Relaxed structures: Fd-3m Ge(100) on P-62m SrP(10-10)

6 cells of Ge(100) on 2 of SrP(10-10), with [011] along [1-210]; the film is strained by +0.7% and +0.4% in the plane and −0.4% along its normal. The learned potential PET-MAD placed the film on the substrate, for up to three pairs of terminations. DFT then relaxed up to 6 Å on each side of the interface, with the rest of the substrate held and the rest of the film rigid, and the same atoms of each slab alone.

The interface (Ge96H12P48Sr48), relaxed in r2SCAN+rVV10:
204
Lattice="0 8.0547 0 -12.0537 0 0 0 0 64" pbc="T T F"
Sr -9.039 5.834 7.1
Sr -3.013 5.834 7.1
P -10.937 8.027 7.291
P -7.145 8.034 7.29
P -4.91 8.027 7.291
P -1.118 8.034 7.29
Sr -6.026 2.644 7.387
Sr 0.001 2.644 7.387
P -10.174 4.026 9.416
P -7.906 4.023 9.415
P -4.148 4.026 9.416
P -1.88 4.023 9.415
Sr -9.04 1.116 9.492
Sr -3.014 1.116 9.492
Sr -6.029 6.464 9.57
Sr -0.002 6.464 9.57
Sr -6.027 2.801 11.634
Sr 0 2.801 11.634
P -10.9 0 11.834
P -7.181 0 11.834
P -4.873 0 11.834
P -1.154 0 11.834
Sr -9.04 5.479 12.024
Sr -3.013 5.479 12.024
Sr -9.04 1.452 13.97
Sr -3.013 1.452 13.97
P -10.9 4.027 14.159
P -7.181 4.027 14.159
P -4.873 4.027 14.159
P -1.154 4.027 14.159
Sr -6.027 6.828 14.36
Sr 0 6.828 14.36
P -10.162 0 16.485
P -7.919 0 16.485
P -4.135 0 16.485
P -1.892 0 16.485
Sr -6.027 2.453 16.485
Sr 0 2.453 16.485
Sr -9.04 5.151 16.485
Sr -3.013 5.151 16.485
Sr -6.027 6.828 18.609
Sr 0 6.828 18.609
P -10.9 4.027 18.81
P -7.181 4.027 18.81
P -4.873 4.027 18.81
P -1.154 4.027 18.81
Sr -9.04 1.452 19
Sr -3.013 1.452 19
Sr -9.04 5.479 20.945
Sr -3.013 5.479 20.945
P -10.9 0 21.135
P -7.181 0 21.135
P -4.873 0 21.135
P -1.154 0 21.135
Sr -6.027 2.801 21.336
Sr 0 2.801 21.336
Sr -9.04 1.123 23.46
Sr -3.013 1.123 23.46
P -10.162 4.027 23.46
P -7.919 4.027 23.46
P -4.135 4.027 23.46
P -1.892 4.027 23.46
Sr -6.027 6.481 23.46
Sr 0 6.481 23.46
Sr -6.027 2.801 25.585
Sr 0 2.801 25.585
P -10.9 0 25.785
P -7.181 0 25.785
P -4.873 0 25.785
P -1.154 0 25.785
Sr -9.04 5.479 25.975
Sr -3.013 5.479 25.975
Sr -9.04 1.452 27.921
Sr -3.013 1.452 27.921
P -10.9 4.027 28.111
P -7.181 4.027 28.111
P -4.873 4.027 28.111
P -1.154 4.027 28.111
Sr -6.011 6.841 28.315
Sr -0.004 6.81 28.323
Sr -0.005 2.349 30.314
Sr -9.016 5.236 30.323
P -10.141 0.022 30.428
P -7.903 0.086 30.42
Sr -6.035 2.448 30.438
P -4.154 0.022 30.459
Sr -3.005 5.169 30.549
P -1.901 7.998 30.482
P -10.814 4.085 32.239
Sr -11.901 6.752 32.589
Sr -6.144 6.855 32.581
P -4.978 3.997 32.846
P -0.89 3.959 32.788
P -7.266 4.059 32.758
Sr -9.201 1.651 32.947
Sr -2.924 1.469 32.992
Ge -8.37 7.325 34.797
Ge -0.323 0.699 34.853
Ge -8.204 4.755 34.903
Ge -4.263 7.402 34.908
Ge -0.446 3.246 34.99
Ge -4.385 4.814 35.021
Ge -10.341 3.963 36.093
Ge -6.351 7.866 36.236
Ge -10.358 8.013 36.212
Ge -2.391 3.978 36.301
Ge -2.288 8.035 36.29
Ge -6.331 4.122 36.368
Ge -6.36 1.94 37.562
Ge -10.286 1.984 37.63
Ge -10.434 5.973 37.606
Ge -2.448 1.967 37.73
Ge -2.248 6.01 37.696
Ge -6.352 6.038 37.851
Ge -0.321 1.981 39.032
Ge -8.321 1.977 39.077
Ge -4.428 1.962 39.109
Ge -8.43 5.997 39.097
Ge -4.282 6.008 39.115
Ge -0.296 5.979 39.128
Ge -8.363 3.983 40.507
Ge -4.345 3.983 40.507
Ge -0.328 3.983 40.507
Ge -8.363 8.01 40.507
Ge -4.345 8.01 40.507
Ge -0.328 8.01 40.507
Ge -10.372 3.983 41.916
Ge -6.354 3.983 41.916
Ge -2.336 3.983 41.916
Ge -10.372 8.01 41.916
Ge -6.354 8.01 41.916
Ge -2.336 8.01 41.916
Ge -10.372 1.969 43.324
Ge -6.354 1.969 43.324
Ge -2.336 1.969 43.324
Ge -10.372 5.996 43.324
Ge -6.354 5.996 43.324
Ge -2.336 5.996 43.324
Ge -8.363 1.969 44.732
Ge -4.345 1.969 44.732
Ge -0.328 1.969 44.732
Ge -8.363 5.996 44.732
Ge -4.345 5.996 44.732
Ge -0.328 5.996 44.732
Ge -8.363 3.983 46.14
Ge -4.345 3.983 46.14
Ge -0.328 3.983 46.14
Ge -8.363 8.01 46.14
Ge -4.345 8.01 46.14
Ge -0.328 8.01 46.14
Ge -10.372 3.983 47.548
Ge -6.354 3.983 47.548
Ge -2.336 3.983 47.548
Ge -10.372 8.01 47.548
Ge -6.354 8.01 47.548
Ge -2.336 8.01 47.548
Ge -10.372 1.969 48.956
Ge -6.354 1.969 48.956
Ge -2.336 1.969 48.956
Ge -10.372 5.996 48.956
Ge -6.354 5.996 48.956
Ge -2.336 5.996 48.956
Ge -8.363 1.969 50.365
Ge -4.345 1.969 50.365
Ge -0.328 1.969 50.365
Ge -8.363 5.996 50.365
Ge -4.345 5.996 50.365
Ge -0.328 5.996 50.365
Ge -8.358 3.983 51.773
Ge -4.341 3.983 51.773
Ge -0.323 3.983 51.773
Ge -8.358 8.011 51.773
Ge -4.341 8.011 51.773
Ge -0.323 8.011 51.773
Ge -10.367 3.984 53.189
Ge -6.349 3.984 53.189
Ge -2.331 3.984 53.189
Ge -10.367 8.012 53.189
Ge -6.349 8.012 53.189
Ge -2.331 8.012 53.189
Ge -10.367 1.971 54.59
Ge -6.349 1.971 54.59
Ge -2.332 1.971 54.59
Ge -10.367 5.998 54.59
Ge -6.349 5.998 54.59
Ge -2.332 5.998 54.59
Ge -8.357 1.98 55.961
Ge -4.339 1.98 55.961
Ge -0.321 1.98 55.961
Ge -8.357 6.007 55.961
Ge -4.339 6.007 55.961
Ge -0.321 6.007 55.961
H -8.359 0.788 56.905
H -4.341 0.788 56.905
H -0.323 0.788 56.905
H -8.362 3.178 56.895
H -4.344 3.178 56.895
H -0.326 3.178 56.895
H -8.359 4.816 56.905
H -4.341 4.816 56.905
H -0.323 4.816 56.905
H -8.362 7.205 56.895
H -4.344 7.205 56.895
H -0.326 7.205 56.895

The strained slab of Fd-3m Ge(100) alone (Ge96H12), relaxed in r2SCAN+rVV10:
108
Lattice="0 8.0547 0 -12.0537 0 0 0 0 35.84" pbc="T T F"
Ge -8.318 0.534 6.772
Ge -4.369 0.535 6.772
Ge -0.316 3.357 6.761
Ge -0.316 0.957 7.58
Ge -8.397 2.904 7.577
Ge -4.286 2.905 7.577
Ge -6.344 0.109 8.322
Ge -10.231 0.043 8.364
Ge -2.457 0.045 8.364
Ge -10.495 3.913 8.369
Ge -2.19 3.916 8.368
Ge -6.342 3.955 8.408
Ge -10.36 6.009 9.729
Ge -2.331 6.011 9.728
Ge -6.346 6.082 9.725
Ge -6.348 1.931 9.961
Ge -10.364 1.976 9.951
Ge -2.333 1.977 9.95
Ge -8.353 6.01 11.2
Ge -4.34 6.01 11.2
Ge -0.32 6.017 11.197
Ge -8.355 1.986 11.34
Ge -4.341 1.987 11.34
Ge -0.322 2.001 11.332
Ge -8.357 4.001 12.686
Ge -4.34 4.001 12.686
Ge -0.322 4.001 12.686
Ge -8.357 8.028 12.686
Ge -4.34 8.028 12.686
Ge -0.322 8.028 12.686
Ge -10.366 4.001 14.094
Ge -6.348 4.001 14.094
Ge -2.331 4.001 14.094
Ge -10.366 8.028 14.094
Ge -6.348 8.028 14.094
Ge -2.331 8.028 14.094
Ge -10.366 1.987 15.502
Ge -6.348 1.987 15.502
Ge -2.331 1.987 15.502
Ge -10.366 6.014 15.502
Ge -6.348 6.014 15.502
Ge -2.331 6.014 15.502
Ge -8.357 1.987 16.911
Ge -4.34 1.987 16.911
Ge -0.322 1.987 16.911
Ge -8.357 6.014 16.911
Ge -4.34 6.014 16.911
Ge -0.322 6.014 16.911
Ge -8.357 4.001 18.319
Ge -4.34 4.001 18.319
Ge -0.322 4.001 18.319
Ge -8.357 8.028 18.319
Ge -4.34 8.028 18.319
Ge -0.322 8.028 18.319
Ge -10.366 4.001 19.727
Ge -6.348 4.001 19.727
Ge -2.331 4.001 19.727
Ge -10.366 8.028 19.727
Ge -6.348 8.028 19.727
Ge -2.331 8.028 19.727
Ge -10.366 1.987 21.135
Ge -6.348 1.987 21.135
Ge -2.331 1.987 21.135
Ge -10.366 6.014 21.135
Ge -6.348 6.014 21.135
Ge -2.331 6.014 21.135
Ge -8.357 1.987 22.543
Ge -4.34 1.987 22.543
Ge -0.322 1.987 22.543
Ge -8.357 6.014 22.543
Ge -4.34 6.014 22.543
Ge -0.322 6.014 22.543
Ge -8.353 4.001 23.952
Ge -4.335 4.001 23.952
Ge -0.317 4.001 23.952
Ge -8.353 8.028 23.952
Ge -4.335 8.028 23.952
Ge -0.317 8.028 23.952
Ge -10.361 4.002 25.368
Ge -6.343 4.002 25.368
Ge -2.325 4.002 25.368
Ge -10.361 8.03 25.368
Ge -6.343 8.03 25.368
Ge -2.325 8.03 25.368
Ge -10.362 1.989 26.768
Ge -6.344 1.989 26.768
Ge -2.326 1.989 26.768
Ge -10.362 6.016 26.768
Ge -6.344 6.016 26.768
Ge -2.326 6.016 26.768
Ge -8.351 1.998 28.14
Ge -4.333 1.998 28.14
Ge -0.315 1.998 28.14
Ge -8.351 6.025 28.14
Ge -4.333 6.025 28.14
Ge -0.315 6.025 28.14
H -8.353 0.806 29.084
H -4.335 0.806 29.084
H -0.317 0.806 29.084
H -8.356 3.196 29.074
H -4.338 3.196 29.074
H -0.32 3.196 29.074
H -8.353 4.834 29.084
H -4.335 4.834 29.084
H -0.317 4.834 29.084
H -8.356 7.223 29.074
H -4.338 7.223 29.074
H -0.32 7.223 29.074
